Relaxed point defects in VW3C4 (P63/mmc)

Each is one defect in a periodic cell, named by the atoms that it adds and removes. Nearby atoms may have rearranged, and its site needn't be the most stable one. Unless it was free, the lattice is the bulk crystal's, which may come from another functional.

Cu in place of one V atom (C72CuV17W54), relaxed in PBEsol:
144
Lattice="-8.7757 0 0 4.3878 -7.5999 0 0 0 21.3022" pbc="T T T"
V -1.487 -7.599 0
V 1.49 -7.599 0.001
V -5.836 -5.088 0.001
V -2.937 -5.088 0
V -7.324 -2.51 0.001
V -1.448 -2.51 0.001
Cu 0 0 0
V 0.002 -5.066 0.06
C 0.002 -6.75 1.22
C -2.904 -6.743 1.222
C 2.907 -6.743 1.222
C -4.386 -4.222 1.2
C -1.457 -4.223 1.22
C 1.461 -4.223 1.22
C -5.849 -1.687 1.2
C -2.923 -1.687 1.2
C 0.002 -1.711 1.222
W -4.386 -5.909 2.508
W -1.449 -5.903 2.525
W 1.452 -5.903 2.525
W -5.849 -3.377 2.506
W -2.923 -3.377 2.506
W 0.002 -3.391 2.525
W -7.31 -0.844 2.508
W -4.386 -0.843 2.506
W -1.462 -0.844 2.508
C -2.922 -6.754 3.939
C 0.002 -6.757 3.948
C 2.926 -6.754 3.939
C -4.386 -4.223 3.934
C -1.463 -4.22 3.948
C 1.467 -4.22 3.948
C -5.85 -1.687 3.934
C -2.922 -1.687 3.934
C 0.002 -1.689 3.939
W -4.386 -5.911 5.329
W -1.462 -5.911 5.334
W 1.466 -5.911 5.334
W -5.849 -3.377 5.328
W -2.923 -3.377 5.328
W 0.002 -3.375 5.334
W -7.312 -0.843 5.329
W -4.386 -0.843 5.328
W -1.46 -0.843 5.329
C -2.924 -6.755 6.718
C 0.002 -6.756 6.719
C 2.928 -6.755 6.718
C -4.386 -4.222 6.716
C -1.462 -4.22 6.719
C 1.466 -4.22 6.719
C -5.849 -1.688 6.716
C -2.923 -1.688 6.716
C 0.002 -1.687 6.718
W -4.386 -5.91 8.147
W -1.461 -5.91 8.148
W 1.465 -5.91 8.148
W -5.848 -3.377 8.147
W -2.924 -3.377 8.147
W 0.002 -3.376 8.148
W -7.311 -0.843 8.147
W -4.386 -0.844 8.147
W -1.461 -0.844 8.147
C -2.924 -6.755 9.448
C 0.002 -6.755 9.448
C 2.927 -6.755 9.448
C -4.386 -4.221 9.447
C -1.461 -4.221 9.448
C 1.465 -4.221 9.448
C -5.848 -1.688 9.447
C -2.924 -1.688 9.448
C 0.002 -1.688 9.448
V -4.386 -7.599 10.652
V -1.461 -7.599 10.652
V 1.464 -7.599 10.652
V -5.849 -5.066 10.652
V -2.923 -5.066 10.652
V 0.002 -5.066 10.651
V -7.311 -2.532 10.652
V -4.386 -2.532 10.652
V -1.461 -2.532 10.652
C -4.386 -5.91 11.856
C -1.461 -5.91 11.856
C 1.464 -5.91 11.856
C -5.849 -3.377 11.855
C -2.923 -3.377 11.856
C 0.002 -3.377 11.856
C -7.312 -0.843 11.856
C -4.386 -0.843 11.856
C -1.461 -0.843 11.856
W -2.923 -6.754 13.157
W 0.002 -6.754 13.157
W 2.927 -6.754 13.157
W -4.386 -4.222 13.155
W -1.461 -4.221 13.157
W 1.464 -4.221 13.157
W -5.849 -1.688 13.155
W -2.923 -1.688 13.155
W 0.002 -1.688 13.157
C -4.386 -5.911 14.585
C -1.461 -5.91 14.587
C 1.465 -5.91 14.587
C -5.85 -3.378 14.584
C -2.922 -3.378 14.585
C 0.002 -3.376 14.587
C -7.312 -0.843 14.585
C -4.386 -0.842 14.585
C -1.46 -0.843 14.585
W -2.924 -6.755 15.975
W 0.002 -6.755 15.975
W 2.928 -6.755 15.975
W -4.386 -4.223 15.97
W -1.461 -4.221 15.975
W 1.465 -4.221 15.975
W -5.85 -1.687 15.97
W -2.922 -1.687 15.97
W 0.002 -1.687 15.975
C -4.386 -5.909 17.365
C -1.463 -5.911 17.37
C 1.466 -5.911 17.37
C -5.851 -3.378 17.355
C -2.921 -3.378 17.355
C 0.002 -3.375 17.37
C -7.31 -0.844 17.365
C -4.386 -0.841 17.355
C -1.462 -0.844 17.365
W -2.922 -6.754 18.795
W 0.002 -6.755 18.798
W 2.926 -6.754 18.795
W -4.386 -4.207 18.778
W -1.461 -4.221 18.798
W 1.465 -4.221 18.798
W -5.837 -1.695 18.778
W -2.936 -1.695 18.778
W 0.002 -1.689 18.795
C -4.386 -5.887 20.081
C -1.462 -5.91 20.103
C 1.465 -5.91 20.103
C -5.845 -3.375 20.084
C -2.927 -3.375 20.084
C 0.002 -3.376 20.103
C -7.292 -0.855 20.081
C -1.48 -0.855 20.081
C -4.386 -0.848 20.084
V -4.386 -2.532 21.243

Cu in place of one W atom (C72CuV18W53), relaxed in PBEsol:
144
Lattice="-8.7757 0 0 4.3878 -7.5999 0 0 0 21.3022" pbc="T T T"
V -4.386 -2.512 0.008
V -5.831 -0.009 0.008
V -2.94 -0.009 0.009
V -4.386 -7.557 0.087
V -5.813 -5.087 0.087
V -2.959 -5.086 0.087
C -2.91 -6.762 1.198
C 2.916 -6.761 1.199
C 0.001 -6.74 1.212
C -4.386 -4.206 1.198
C -1.459 -4.22 1.202
C 1.463 -4.22 1.202
C -5.861 -1.695 1.212
C -2.911 -1.695 1.212
C 0.002 -1.69 1.202
W -1.46 -5.918 2.497
W 1.463 -5.918 2.497
W -5.842 -3.372 2.496
W -2.93 -3.372 2.497
W 0.002 -3.377 2.493
W -7.304 -0.84 2.496
W -4.386 -0.844 2.524
W -1.469 -0.841 2.497
Cu -4.39 -5.912 2.666
C 0.002 -6.768 3.946
C -1.462 -4.222 3.926
C 1.465 -4.222 3.926
C -5.837 -1.681 3.946
C -2.935 -1.681 3.946
C 0.002 -1.687 3.926
C -2.87 -6.785 3.965
C 2.874 -6.785 3.965
C -4.386 -4.16 3.965
W -4.386 -5.91 5.298
W -1.459 -5.914 5.32
W 1.462 -5.914 5.32
W -5.847 -3.374 5.32
W -2.926 -3.374 5.32
W 0.002 -3.377 5.32
W -7.308 -0.843 5.32
W -4.386 -0.844 5.33
W -1.465 -0.843 5.32
C -2.926 -6.753 6.702
C 0.002 -6.752 6.716
C 2.93 -6.753 6.702
C -4.386 -4.224 6.702
C -1.46 -4.221 6.716
C 1.463 -4.221 6.716
C -5.851 -1.689 6.716
C -2.921 -1.689 6.716
C 0.002 -1.689 6.716
W -4.386 -5.91 8.133
W -1.462 -5.909 8.139
W 1.466 -5.909 8.138
W -5.849 -3.379 8.138
W -2.923 -3.379 8.139
W 0.002 -3.377 8.139
W -7.313 -0.843 8.138
W -4.386 -0.844 8.143
W -1.459 -0.843 8.138
C -2.926 -6.753 9.439
C 0.002 -6.754 9.444
C 2.929 -6.753 9.439
C -4.386 -4.224 9.439
C -1.46 -4.221 9.442
C 1.463 -4.221 9.442
C -5.849 -1.688 9.444
C -2.923 -1.688 9.444
C 0.002 -1.689 9.442
V -4.386 -7.599 10.646
V -1.462 -7.599 10.649
V 1.465 -7.598 10.648
V -5.848 -5.066 10.646
V -2.924 -5.066 10.646
V 0.002 -5.067 10.648
V -7.31 -2.532 10.648
V -4.386 -2.533 10.649
V -1.462 -2.532 10.648
C -4.386 -5.91 11.854
C -1.461 -5.91 11.854
C 1.465 -5.91 11.854
C -5.849 -3.378 11.854
C -2.923 -3.378 11.854
C 0.002 -3.377 11.854
C -7.312 -0.843 11.854
C -4.386 -0.843 11.852
C -1.46 -0.843 11.854
W -2.924 -6.754 13.156
W 0.002 -6.754 13.155
W 2.927 -6.754 13.156
W -4.386 -4.221 13.156
W -1.461 -4.221 13.156
W 1.464 -4.221 13.156
W -5.849 -1.688 13.155
W -2.923 -1.688 13.155
W 0.002 -1.688 13.156
C -4.386 -5.91 14.587
C -1.462 -5.91 14.586
C 1.465 -5.91 14.586
C -5.848 -3.378 14.586
C -2.924 -3.378 14.586
C 0.002 -3.377 14.589
C -7.312 -0.843 14.586
C -4.386 -0.843 14.583
C -1.46 -0.843 14.586
W -2.923 -6.754 15.976
W 0.002 -6.755 15.972
W 2.927 -6.754 15.976
W -4.386 -4.221 15.976
W -1.461 -4.222 15.977
W 1.465 -4.222 15.977
W -5.848 -1.688 15.972
W -2.924 -1.688 15.972
W 0.002 -1.687 15.977
C -4.386 -5.91 17.37
C -1.461 -5.911 17.366
C 1.464 -5.911 17.366
C -5.847 -3.376 17.366
C -2.924 -3.376 17.366
C 0.002 -3.377 17.37
C -7.31 -0.843 17.366
C -4.386 -0.843 17.356
C -1.462 -0.843 17.366
W -2.922 -6.755 18.802
W 0.002 -6.758 18.787
W 2.926 -6.755 18.802
W -4.386 -4.22 18.802
W -1.464 -4.223 18.797
W 1.468 -4.223 18.797
W -5.846 -1.686 18.787
W -2.926 -1.686 18.787
W 0.002 -1.684 18.797
C -4.386 -5.91 20.108
C -1.466 -5.916 20.102
C 1.469 -5.916 20.102
C -5.841 -3.379 20.102
C -2.931 -3.378 20.102
C 0.002 -3.377 20.088
C -7.309 -0.836 20.102
C -4.386 -0.843 20.077
C -1.463 -0.836 20.102
V 0.002 -5.068 21.269
V -7.309 -2.531 21.269
V -1.463 -2.531 21.269

Cu in place of one C atom (C71CuV18W54), relaxed in PBEsol:
144
Lattice="-8.7757 0 0 4.3878 -7.5999 0 0 0 21.3022" pbc="T T T"
V 1.463 -7.593 0.04
V -5.819 -5.085 0.031
V -0.031 -5.085 0.031
V -7.313 -2.497 0.031
V -4.394 -2.537 0.04
V -1.457 -2.537 0.04
Cu -2.925 -6.756 1.019
C -0.01 -6.763 1.218
C 2.935 -6.763 1.218
C -4.376 -4.227 1.218
C -1.474 -4.227 1.218
C 1.463 -4.222 1.208
C -5.848 -1.676 1.218
C -2.925 -1.689 1.235
C -0.002 -1.676 1.218
W 1.463 -5.907 2.528
W -5.854 -3.38 2.528
W -2.925 -3.387 2.521
W 0.004 -3.38 2.528
W -4.396 -0.84 2.521
W -1.454 -0.84 2.521
W -4.465 -5.867 2.583
W -1.386 -5.867 2.583
W -7.313 -0.933 2.583
C -2.925 -6.756 3.916
C 0.013 -6.751 3.973
C 2.912 -6.751 3.973
C -4.398 -4.213 3.973
C -1.452 -4.213 3.973
C 1.463 -4.222 3.971
C -5.848 -1.703 3.973
C -2.925 -1.689 3.953
C -0.002 -1.703 3.973
W -2.925 -3.376 5.348
W -4.387 -0.845 5.348
W -1.464 -0.845 5.348
W -4.385 -5.913 5.357
W -1.466 -5.913 5.357
W 1.463 -5.908 5.353
W -5.853 -3.379 5.353
W 0.002 -3.379 5.353
W -7.313 -0.841 5.357
C -2.925 -6.756 6.737
C -0.001 -6.756 6.735
C 2.926 -6.756 6.735
C -4.387 -4.222 6.735
C -1.464 -4.222 6.735
C 1.463 -4.222 6.739
C -5.85 -1.688 6.735
C -2.925 -1.689 6.732
C 0 -1.688 6.735
W -4.387 -5.911 8.164
W -1.463 -5.911 8.164
W 1.463 -5.911 8.164
W -5.851 -3.378 8.164
W -2.925 -3.378 8.161
W 0 -3.378 8.164
W -7.313 -0.844 8.164
W -4.388 -0.844 8.161
W -1.462 -0.844 8.161
C -2.925 -6.756 9.459
C 0 -6.756 9.458
C 2.925 -6.756 9.458
C -4.387 -4.222 9.458
C -1.463 -4.222 9.458
C 1.463 -4.222 9.459
C -5.85 -1.689 9.458
C -2.925 -1.689 9.458
C -0.001 -1.689 9.458
V -2.925 -5.066 10.654
V 0 -5.067 10.656
V 2.925 -5.067 10.656
V -4.388 -2.533 10.659
V -1.462 -2.533 10.659
V 1.463 -2.533 10.656
V -5.85 0 10.654
V -2.925 0 10.659
V 0 0 10.654
C -4.387 -5.911 11.855
C -1.463 -5.911 11.855
C 1.463 -5.911 11.855
C -5.85 -3.378 11.855
C -2.925 -3.378 11.855
C 0 -3.378 11.855
C -7.313 -0.844 11.855
C -4.388 -0.844 11.855
C -1.462 -0.844 11.855
W 1.463 -4.222 13.148
W -2.925 -1.689 13.15
W -2.925 -6.756 13.153
W 0 -6.756 13.151
W 2.926 -6.756 13.151
W -4.387 -4.222 13.151
W -1.463 -4.222 13.151
W -5.85 -1.688 13.151
W 0 -1.688 13.151
C -4.388 -5.911 14.58
C -1.463 -5.911 14.58
C 1.463 -5.913 14.575
C -5.849 -3.377 14.575
C -2.925 -3.378 14.577
C -0.001 -3.377 14.575
C -7.313 -0.844 14.58
C -4.388 -0.844 14.577
C -1.463 -0.844 14.577
W -2.925 -6.756 15.968
W -0.001 -6.754 15.96
W 2.926 -6.754 15.96
W -4.389 -4.223 15.96
W -1.462 -4.223 15.96
W 1.463 -4.222 15.957
W -5.852 -1.689 15.96
W -2.925 -1.689 15.957
W 0.001 -1.689 15.96
C 1.463 -5.902 17.343
C -5.859 -3.382 17.343
C -2.925 -3.386 17.344
C 0.008 -3.382 17.343
C -4.395 -0.841 17.344
C -1.456 -0.841 17.344
C -4.393 -5.908 17.351
C -1.457 -5.908 17.351
C -7.313 -0.85 17.351
W -2.925 -6.756 18.784
W 0.007 -6.745 18.767
W 2.918 -6.745 18.767
W -4.4 -4.221 18.767
W -1.45 -4.221 18.767
W 1.463 -4.222 18.772
W -5.856 -1.7 18.767
W -2.925 -1.689 18.766
W 0.005 -1.7 18.767
C -2.925 -3.319 20.043
C -4.337 -0.874 20.043
C -1.514 -0.874 20.043
C -4.39 -5.91 20.078
C -1.461 -5.91 20.078
C 1.463 -5.899 20.096
C -5.861 -3.384 20.096
C 0.011 -3.384 20.096
C -7.313 -0.847 20.078
V -2.925 -4.891 21.127
V -5.699 -0.088 21.127
V -0.152 -0.088 21.127
